Relaxed structures: Pm-3m FeCo(110) on Fm-3m CsH(110)

8 cells of FeCo(110) on 3 of CsH(110), with [1-10] along [1-1-2]; the film is strained by −3.3% and −3.3% in the plane and +3.6% along its normal. The learned potential PET-MAD placed the film on the substrate, for up to three pairs of terminations. DFT then relaxed up to 6 Å on each side of the interface, with the rest of the substrate held and the rest of the film rigid, and the same atoms of each slab alone.

The interface (48 Co, 27 Cs, 48 Fe and 27 H atoms), relaxed in r2SCAN+rVV10:
150
Lattice="4.4652 6.3147 0 -8.9303 6.3147 0 0 0 44.8" pbc="T T F"
Cs -4.468 6.313 7.262
Cs -0.002 6.313 7.262
Cs 4.463 6.313 7.262
H 0 3.155 7.452
H -4.465 9.47 7.452
H 0 9.47 7.452
H -6.703 6.315 9.359
H -2.238 6.315 9.359
H 2.228 6.315 9.359
Cs -2.225 3.164 9.491
Cs -6.69 9.479 9.491
Cs -2.225 9.479 9.491
Cs 0 0 11.73
H -4.465 3.157 11.73
H 0 3.157 11.73
Cs -4.465 6.315 11.73
Cs 0 6.315 11.73
H -4.465 9.472 11.73
Cs -2.233 3.157 13.963
Cs 2.233 3.157 13.963
H -6.698 6.315 13.963
H -2.233 6.315 13.963
H 2.233 6.315 13.963
Cs -2.233 9.472 13.963
Cs 0 0 16.195
H -4.465 3.157 16.195
H 0 3.157 16.195
Cs -4.465 6.315 16.195
Cs 0 6.315 16.195
H -4.465 9.472 16.195
Cs -2.233 3.157 18.428
Cs 2.233 3.157 18.428
H -6.698 6.315 18.428
H -2.233 6.315 18.428
H 2.233 6.315 18.428
Cs -2.233 9.472 18.428
Cs -0.012 0.103 20.455
Cs -4.495 6.239 20.471
Cs 0.065 6.366 20.454
H -0.006 3.227 20.748
H -0.039 9.474 20.714
H -4.806 9.152 21.539
H -2.158 6.281 22.449
H -6.928 5.744 22.509
H 2.47 6.963 22.472
Cs -2.408 3.373 23.294
Cs -1.946 9.2 23.374
Cs 1.18 2.07 23.67
Cs -4.991 11.21 23.991
Cs -4.59 6.436 24.126
Cs 0.27 6.074 24.169
H -1.109 2.165 25.985
H -3.383 8.51 26.016
H 0.26 8.873 25.962
Fe -2.658 2.386 27.021
Fe -0.427 0.804 27.087
Fe -4.88 3.976 27.082
Fe 1.816 3.958 27.134
Fe -7.127 5.557 27.115
Fe -2.664 7.122 27.11
Fe -4.905 8.707 27.096
Co -0.426 3.178 27.171
Co -2.664 4.774 27.25
Fe -0.434 5.537 27.193
Co -7.107 7.912 27.24
Co -0.414 7.914 27.198
Co -2.671 9.504 27.185
Co -4.896 6.332 27.309
Co 1.816 6.312 27.278
Co -4.902 11.086 27.29
Co -1.546 1.603 29.175
Fe 0.687 2.39 29.17
Co -3.77 3.175 29.172
Fe -1.542 3.96 29.173
Co -6.012 4.743 29.176
Co 0.688 4.747 29.201
Fe -3.773 5.541 29.198
Fe 2.922 5.549 29.204
Co -8.244 6.341 29.186
Co -1.544 6.348 29.192
Fe -6.013 7.126 29.198
Fe 0.69 7.131 29.184
Co -3.775 7.916 29.199
Fe -1.543 8.706 29.164
Co -6.003 9.488 29.194
Fe -3.768 10.28 29.184
Fe -0.428 0.813 31.224
Fe -2.659 2.388 31.221
Co -0.426 3.178 31.225
Fe -4.889 3.965 31.218
Fe 1.808 3.965 31.229
Co -2.655 4.756 31.226
Fe -7.123 5.546 31.22
Fe -0.428 5.546 31.226
Co -4.892 6.333 31.231
Co 1.804 6.335 31.23
Fe -2.659 7.125 31.228
Co -7.126 7.915 31.229
Co -0.427 7.916 31.225
Fe -4.89 8.704 31.231
Co -2.656 9.492 31.227
Co -4.888 11.071 31.232
Co -1.541 1.6 33.261
Fe 0.691 2.389 33.261
Co -3.774 3.179 33.261
Fe -1.541 3.968 33.261
Co -6.006 4.757 33.261
Co 0.692 4.757 33.261
Fe -3.774 5.547 33.261
Fe 2.924 5.547 33.261
Co -8.239 6.336 33.261
Co -1.541 6.336 33.261
Fe -6.006 7.125 33.261
Fe 0.692 7.125 33.261
Co -3.774 7.915 33.261
Fe -1.541 8.704 33.261
Co -6.006 9.493 33.261
Fe -3.774 10.283 33.261
Fe -0.425 0.811 35.334
Fe -2.657 2.389 35.334
Co -0.425 3.179 35.334
Fe -4.89 3.968 35.334
Fe 1.808 3.968 35.334
Co -2.657 4.757 35.334
Fe -7.122 5.547 35.334
Fe -0.425 5.547 35.334
Co -4.89 6.336 35.334
Co 1.808 6.336 35.334
Fe -2.657 7.125 35.334
Co -7.123 7.915 35.334
Co -0.425 7.915 35.334
Fe -4.89 8.704 35.334
Co -2.657 9.493 35.334
Co -4.89 11.072 35.334
Co -1.541 1.6 37.406
Fe 0.691 2.389 37.406
Co -3.774 3.179 37.406
Fe -1.541 3.968 37.406
Co -6.006 4.757 37.406
Co 0.692 4.757 37.406
Fe -3.774 5.547 37.406
Fe 2.924 5.547 37.406
Co -8.239 6.336 37.406
Co -1.541 6.336 37.406
Fe -6.006 7.125 37.406
Fe 0.692 7.125 37.406
Co -3.774 7.915 37.406
Fe -1.541 8.704 37.406
Co -6.006 9.493 37.406
Fe -3.774 10.283 37.406

The strained slab of Pm-3m FeCo(110) alone (48 Co and 48 Fe atoms), relaxed in r2SCAN+rVV10:
96
Lattice="4.4652 6.3147 0 -8.9303 6.3147 0 0 0 24" pbc="T T F"
Fe -0.367 0.833 6.883
Fe -2.6 2.411 6.883
Fe -4.832 3.99 6.883
Fe 1.865 3.99 6.883
Fe -7.065 5.569 6.883
Fe -0.367 5.569 6.883
Fe -2.6 7.147 6.883
Fe -4.832 8.726 6.883
Co -0.367 3.201 7.035
Co -2.6 4.779 7.035
Co -4.832 6.358 7.035
Co 1.865 6.358 7.035
Co -7.065 7.937 7.035
Co -0.367 7.937 7.035
Co -2.6 9.515 7.035
Co -4.832 11.094 7.035
Co -1.483 1.622 8.967
Fe 0.749 2.411 8.953
Co -3.716 3.201 8.967
Fe -1.483 3.99 8.953
Co -5.949 4.779 8.967
Co 0.749 4.779 8.967
Fe -3.716 5.569 8.953
Fe 2.982 5.569 8.953
Co -8.181 6.358 8.967
Co -1.483 6.358 8.967
Fe -5.949 7.147 8.953
Fe 0.749 7.147 8.953
Co -3.716 7.937 8.967
Fe -1.483 8.726 8.953
Co -5.949 9.515 8.967
Fe -3.716 10.305 8.953
Fe -0.367 0.833 11.001
Fe -2.6 2.412 11.001
Co -0.367 3.201 11.005
Fe -4.832 3.99 11.001
Fe 1.866 3.99 11.001
Co -2.6 4.779 11.005
Fe -7.065 5.569 11.001
Fe -0.367 5.569 11.001
Co -4.832 6.358 11.005
Co 1.865 6.358 11.005
Fe -2.6 7.147 11.001
Co -7.065 7.937 11.005
Co -0.367 7.937 11.005
Fe -4.832 8.726 11.001
Co -2.6 9.515 11.005
Co -4.832 11.094 11.005
Co -1.483 1.622 13.036
Fe 0.749 2.412 13.036
Co -3.716 3.201 13.036
Fe -1.483 3.99 13.036
Co -5.949 4.779 13.036
Co 0.749 4.779 13.036
Fe -3.716 5.569 13.036
Fe 2.982 5.569 13.036
Co -8.181 6.358 13.036
Co -1.483 6.358 13.036
Fe -5.949 7.147 13.036
Fe 0.749 7.147 13.036
Co -3.716 7.937 13.036
Fe -1.483 8.726 13.036
Co -5.949 9.515 13.036
Fe -3.716 10.305 13.036
Fe -0.367 0.833 15.109
Fe -2.6 2.412 15.109
Co -0.367 3.201 15.109
Fe -4.832 3.99 15.109
Fe 1.866 3.99 15.109
Co -2.6 4.779 15.109
Fe -7.065 5.569 15.109
Fe -0.367 5.569 15.109
Co -4.832 6.358 15.109
Co 1.865 6.358 15.109
Fe -2.6 7.147 15.109
Co -7.065 7.937 15.109
Co -0.367 7.937 15.109
Fe -4.832 8.726 15.109
Co -2.6 9.515 15.109
Co -4.832 11.094 15.109
Co -1.483 1.622 17.181
Fe 0.749 2.412 17.181
Co -3.716 3.201 17.181
Fe -1.483 3.99 17.181
Co -5.949 4.779 17.181
Co 0.749 4.779 17.181
Fe -3.716 5.569 17.181
Fe 2.982 5.569 17.181
Co -8.181 6.358 17.181
Co -1.483 6.358 17.181
Fe -5.949 7.147 17.181
Fe 0.749 7.147 17.181
Co -3.716 7.937 17.181
Fe -1.483 8.726 17.181
Co -5.949 9.515 17.181
Fe -3.716 10.305 17.181
